Relaxed structures from a DFT study of Si in place of Al paired with C in place of N at the 180° domain wall on (21-30) in wurtzite AlN

They can include metastable forms and reference structures, such as a clean host or a free molecule. Learned potentials proposed many of the starting structures, and made any amorphous part.

The defect with the wall at one place (Al107CN107Si), relaxed in r2SCAN+rVV10:
216
Lattice="9.9454 0 0 0 8.2116 0 -0.0002 2.931 27.5021" pbc="T T T"
N 2.64 0.242 0.373
N 7.613 0.242 0.374
Al 4.555 0.254 0.381
Al 9.528 0.254 0.382
N 0.153 1.986 0.713
Al 2.069 1.973 0.718
N 5.126 1.986 0.713
Al 7.041 1.973 0.718
N 2.637 5.528 1.396
Al 4.557 5.53 1.406
N 7.61 5.528 1.396
Al 9.53 5.531 1.406
N 0.168 7.28 1.71
Al 2.054 7.274 1.704
N 5.14 7.28 1.71
Al 7.027 7.274 1.704
N 2.652 2.591 2.388
Al 4.542 2.589 2.386
N 7.624 2.591 2.388
Al 9.515 2.589 2.386
N 0.166 4.343 2.728
Al 2.058 4.347 2.724
N 5.139 4.343 2.728
Al 7.031 4.347 2.724
N 2.648 7.866 3.401
Al 4.545 7.869 3.408
N 7.621 7.867 3.4
Al 9.518 7.869 3.408
N 0.163 1.416 3.74
Al 2.061 1.413 3.745
N 5.135 1.415 3.741
Al 7.033 1.413 3.744
N 2.65 4.931 4.42
Al 4.546 4.931 4.425
N 7.622 4.931 4.418
Al 9.519 4.931 4.424
N 0.164 6.691 4.756
Al 2.063 6.692 4.758
N 5.136 6.691 4.755
Al 7.036 6.691 4.757
N 2.651 1.999 5.436
Al 4.548 1.999 5.438
N 7.623 2 5.433
Al 9.522 2 5.436
N 0.165 3.759 5.773
Al 2.063 3.759 5.777
N 5.138 3.758 5.774
Al 7.036 3.759 5.775
N 7.624 7.277 6.449
N 2.652 7.276 6.451
Al 4.549 7.276 6.453
Al 9.523 7.277 6.454
N 0.166 0.825 6.786
Al 2.063 0.825 6.793
N 5.138 0.825 6.789
Al 7.036 0.825 6.788
N 2.653 4.344 7.468
Al 4.55 4.344 7.47
N 7.625 4.345 7.466
Al 9.523 4.346 7.469
N 0.165 6.105 7.808
Al 2.063 6.104 7.81
N 5.14 6.103 7.805
Al 7.039 6.104 7.807
N 2.653 1.41 8.485
Al 4.55 1.409 8.485
N 7.627 1.411 8.477
Al 9.526 1.41 8.482
N 0.168 3.171 8.816
Al 2.065 3.17 8.823
N 5.14 3.169 8.822
Al 7.038 3.168 8.819
N 2.653 6.688 9.502
Al 4.55 6.689 9.499
N 7.629 6.69 9.5
Al 9.53 6.694 9.509
Al 2.069 8.449 9.848
N 5.142 8.446 9.835
Al 7.036 8.45 9.83
N 0.171 8.456 9.834
N 2.655 3.753 10.517
Al 4.549 3.756 10.515
N 7.627 3.755 10.509
Al 9.527 3.76 10.509
N 5.141 5.514 10.849
Al 7.036 5.51 10.846
N 0.171 5.509 10.854
Al 2.068 5.516 10.862
N 2.684 9.03 11.536
Al 4.577 9.03 11.539
N 7.606 9.05 11.517
Al 9.517 9.04 11.536
N 0.172 2.597 11.859
Al 2.067 2.571 11.863
N 5.139 2.59 11.876
Al 7.032 2.587 11.86
Al 4.574 6.102 12.548
N 7.606 6.064 12.548
N 2.682 6.09 12.553
Al 9.515 6.077 12.558
Al 7.101 7.848 12.871
Al 2.064 7.855 12.893
N 5.188 7.859 12.903
C 0.12 7.877 12.983
Al 9.522 3.132 13.554
N 2.649 3.157 13.574
Al 4.546 3.16 13.569
N 7.636 3.159 13.566
N 0.174 4.87 13.918
Al 2.062 4.923 13.897
N 5.139 4.914 13.914
Al 7.028 4.913 13.905
N 2.702 8.45 14.596
Al 4.569 8.45 14.584
Si 9.507 8.443 14.578
N 7.709 8.457 14.622
N 0.114 1.894 14.918
Al 2.08 1.961 14.884
N 5.152 1.982 14.897
Al 7.059 1.996 14.896
Al 9.534 5.549 15.548
N 2.626 5.543 15.581
Al 4.551 5.547 15.571
N 7.626 5.535 15.572
N 0.116 7.346 15.883
Al 2.075 7.281 15.896
N 5.153 7.271 15.917
Al 7.056 7.256 15.928
Al 0.246 2.597 16.683
N 2.152 2.587 16.657
Al 5.233 2.601 16.67
N 7.151 2.596 16.675
Al 2.732 4.319 17.004
N 4.647 4.328 17.004
Al 7.722 4.328 17.009
N 9.64 4.344 16.997
Al 0.243 7.894 17.703
N 2.155 7.871 17.68
Al 5.23 7.878 17.695
N 7.151 7.879 17.697
Al 2.75 9.62 17.988
N 4.638 9.626 17.999
Al 7.725 9.627 18.004
N 9.61 9.636 18.015
Al 0.27 4.938 18.677
N 2.158 4.936 18.68
Al 5.237 4.936 18.672
N 7.13 4.941 18.678
Al 2.749 6.694 19.01
N 4.641 6.692 19.016
Al 7.724 6.695 19.02
N 9.616 6.692 19.014
Al 0.266 10.221 19.707
N 2.163 10.213 19.689
Al 5.234 10.217 19.698
N 7.131 10.217 19.698
Al 2.751 3.761 20.034
N 4.648 3.764 20.031
Al 7.72 3.763 20.036
N 9.619 3.767 20.032
Al 0.265 7.28 20.715
N 2.161 7.279 20.707
Al 5.235 7.279 20.714
N 7.133 7.279 20.713
Al 2.748 9.039 21.047
N 4.647 9.039 21.047
N 9.62 9.04 21.049
Al 7.72 9.04 21.051
Al 0.263 4.348 21.729
N 2.161 4.347 21.724
Al 5.235 4.347 21.727
N 7.133 4.349 21.726
Al 2.749 6.106 22.065
N 4.647 6.106 22.064
Al 7.721 6.107 22.068
N 9.62 6.107 22.064
Al 0.262 9.625 22.748
N 2.161 9.625 22.741
Al 5.234 9.625 22.746
N 7.134 9.626 22.744
Al 2.751 3.174 23.078
N 4.647 3.175 23.079
Al 7.723 3.174 23.079
N 9.62 3.175 23.079
Al 0.264 6.693 23.759
N 2.161 6.689 23.757
Al 5.236 6.692 23.759
N 7.134 6.69 23.759
Al 2.751 8.448 24.095
Al 7.724 8.448 24.096
N 4.648 8.45 24.098
N 9.621 8.45 24.099
Al 0.265 3.758 24.779
N 2.157 3.762 24.77
Al 5.238 3.758 24.779
N 7.13 3.763 24.771
Al 2.753 5.516 25.117
N 4.644 5.514 25.11
Al 7.726 5.516 25.118
N 9.617 5.515 25.11
Al 0.268 9.043 25.8
N 2.155 9.036 25.788
Al 5.241 9.043 25.8
N 7.128 9.037 25.789
Al 2.738 10.786 26.097
N 4.658 10.789 26.103
Al 7.71 10.786 26.098
N 9.63 10.789 26.103
Al 0.254 6.132 26.785
N 2.169 6.119 26.785
Al 5.226 6.132 26.785
N 7.141 6.12 26.786
Al 2.74 7.851 27.122
N 4.654 7.863 27.125
Al 7.712 7.851 27.122
N 9.627 7.863 27.125

The defect with the wall at one place (Al107CN107Si), relaxed in r2SCAN+rVV10:
216
Lattice="9.9454 0 0 0 8.2116 0 -0.0002 2.931 27.5021" pbc="T T T"
N 2.64 0.242 0.374
N 7.613 0.242 0.374
Al 4.555 0.254 0.382
Al 9.528 0.254 0.382
N 0.153 1.986 0.713
Al 2.069 1.973 0.718
N 5.126 1.986 0.713
Al 7.041 1.973 0.718
N 2.637 5.528 1.396
Al 4.557 5.531 1.406
N 7.61 5.528 1.396
Al 9.53 5.531 1.406
N 0.167 7.28 1.71
Al 2.054 7.274 1.704
N 5.14 7.28 1.71
Al 7.027 7.274 1.704
N 2.652 2.591 2.388
Al 4.542 2.589 2.386
N 7.624 2.591 2.387
Al 9.515 2.59 2.385
N 0.166 4.343 2.728
Al 2.058 4.348 2.724
N 5.139 4.343 2.728
Al 7.03 4.348 2.724
N 2.648 7.867 3.401
Al 4.545 7.869 3.408
N 7.621 7.867 3.4
Al 9.518 7.869 3.408
N 0.163 1.416 3.74
Al 2.06 1.414 3.745
N 5.135 1.416 3.741
Al 7.033 1.414 3.744
N 2.65 4.931 4.42
Al 4.546 4.931 4.425
N 7.622 4.931 4.418
Al 9.519 4.932 4.424
N 0.163 6.692 4.756
Al 2.063 6.692 4.758
N 5.136 6.692 4.755
Al 7.035 6.692 4.757
N 2.651 2 5.435
Al 4.548 2 5.437
N 7.623 2.001 5.433
Al 9.521 2.001 5.436
N 0.165 3.76 5.773
Al 2.063 3.76 5.777
N 5.137 3.759 5.774
Al 7.035 3.76 5.775
N 7.624 7.278 6.449
N 2.651 7.277 6.451
Al 4.549 7.277 6.453
Al 9.523 7.278 6.454
N 0.166 0.826 6.785
Al 2.063 0.826 6.792
N 5.138 0.825 6.788
Al 7.036 0.826 6.787
N 2.653 4.345 7.468
Al 4.55 4.344 7.47
N 7.625 4.345 7.466
Al 9.523 4.347 7.468
N 0.165 6.106 7.807
Al 2.063 6.105 7.809
N 5.14 6.104 7.805
Al 7.039 6.105 7.807
N 2.653 1.411 8.483
Al 4.549 1.411 8.484
N 7.627 1.412 8.476
Al 9.526 1.412 8.481
N 0.167 3.172 8.816
Al 2.064 3.171 8.823
N 5.14 3.17 8.822
Al 7.038 3.17 8.819
N 2.653 6.689 9.501
Al 4.549 6.689 9.499
N 7.629 6.691 9.501
Al 9.53 6.695 9.509
N 5.141 8.447 9.833
N 0.171 8.457 9.831
Al 2.069 8.45 9.846
Al 7.036 8.451 9.829
N 2.655 3.755 10.518
Al 4.549 3.758 10.515
N 7.627 3.756 10.511
Al 9.526 3.763 10.508
Al 7.035 5.512 10.847
N 0.17 5.512 10.855
Al 2.068 5.517 10.862
N 5.141 5.516 10.851
N 2.684 9.032 11.533
Al 4.576 9.03 11.535
Al 9.516 9.042 11.532
N 7.607 9.051 11.513
N 0.171 2.598 11.857
Al 2.067 2.571 11.864
N 5.139 2.589 11.875
Al 7.033 2.587 11.862
N 2.682 6.094 12.554
Al 4.575 6.103 12.551
N 7.606 6.068 12.55
Al 9.517 6.08 12.562
Al 2.064 7.861 12.892
N 5.19 7.864 12.9
Al 7.103 7.855 12.87
C 0.121 7.884 12.979
Al 9.523 3.134 13.547
N 2.643 3.153 13.574
Al 4.546 3.162 13.563
N 7.63 3.152 13.569
N 0.168 4.875 13.92
Al 2.064 4.922 13.89
N 5.135 4.917 13.916
Al 7.029 4.911 13.898
Al 4.572 8.443 14.58
Si 9.511 8.437 14.577
N 2.7 8.453 14.592
N 7.709 8.462 14.62
N 0.135 1.898 14.94
Al 2.066 1.969 14.917
N 5.159 1.988 14.924
Al 7.04 2.006 14.932
N 2.647 5.528 15.596
Al 4.541 5.524 15.6
N 7.635 5.516 15.596
Al 9.516 5.523 15.578
N 0.113 7.335 15.877
Al 2.08 7.281 15.886
N 5.151 7.265 15.91
Al 7.059 7.257 15.919
N 2.631 2.598 16.587
Al 4.554 2.61 16.586
N 7.617 2.608 16.602
Al 9.524 2.617 16.605
Al 2.074 4.335 16.921
N 5.122 4.343 16.933
Al 7.039 4.337 16.928
N 0.158 4.355 16.92
Al 0.246 7.895 17.693
N 2.152 7.862 17.673
Al 5.233 7.879 17.688
N 7.148 7.871 17.691
Al 2.735 9.595 18.022
N 4.65 9.607 18.021
Al 7.711 9.603 18.035
N 9.627 9.62 18.033
Al 0.254 4.944 18.709
N 2.172 4.939 18.701
Al 5.221 4.944 18.712
N 7.142 4.944 18.705
Al 2.752 6.686 19.006
N 4.639 6.696 19.015
Al 7.727 6.687 19.016
N 9.615 6.695 19.011
Al 0.268 10.218 19.702
N 2.158 10.214 19.696
Al 5.236 10.214 19.694
N 7.127 10.218 19.701
Al 2.752 3.76 20.029
N 4.642 3.757 20.036
Al 7.722 3.764 20.032
N 9.615 3.76 20.034
Al 0.265 7.284 20.713
N 2.161 7.28 20.704
Al 5.236 7.283 20.714
N 7.134 7.282 20.711
Al 2.75 9.038 21.053
N 4.647 9.041 21.051
Al 7.721 9.04 21.055
N 9.619 9.041 21.052
Al 0.264 4.346 21.731
N 2.16 4.344 21.725
Al 5.237 4.345 21.731
N 7.133 4.346 21.727
Al 2.748 6.105 22.062
N 4.647 6.105 22.062
Al 7.721 6.106 22.065
N 9.62 6.106 22.061
Al 0.262 9.625 22.749
N 2.161 9.625 22.744
Al 5.234 9.625 22.748
N 7.134 9.626 22.746
Al 2.75 3.174 23.079
N 4.647 3.174 23.081
Al 7.723 3.174 23.081
N 9.62 3.174 23.081
Al 0.264 6.692 23.758
N 2.161 6.689 23.755
Al 5.236 6.692 23.758
N 7.134 6.689 23.758
Al 2.751 8.447 24.096
N 4.648 8.449 24.099
Al 7.724 8.447 24.097
N 9.621 8.449 24.099
Al 0.265 3.758 24.78
N 2.157 3.762 24.771
Al 5.238 3.758 24.781
N 7.13 3.762 24.772
Al 2.753 5.516 25.116
N 4.644 5.514 25.11
Al 7.726 5.516 25.117
N 9.617 5.515 25.11
Al 0.268 9.043 25.8
N 2.155 9.036 25.789
Al 5.241 9.042 25.8
N 7.127 9.036 25.79
Al 2.738 10.786 26.098
N 4.658 10.788 26.104
Al 7.71 10.786 26.098
N 9.63 10.789 26.103
Al 0.254 6.132 26.784
N 2.169 6.119 26.785
Al 5.226 6.132 26.785
N 7.141 6.119 26.785
Al 2.74 7.851 27.122
N 4.654 7.863 27.126
Al 7.712 7.851 27.122
N 9.627 7.863 27.125
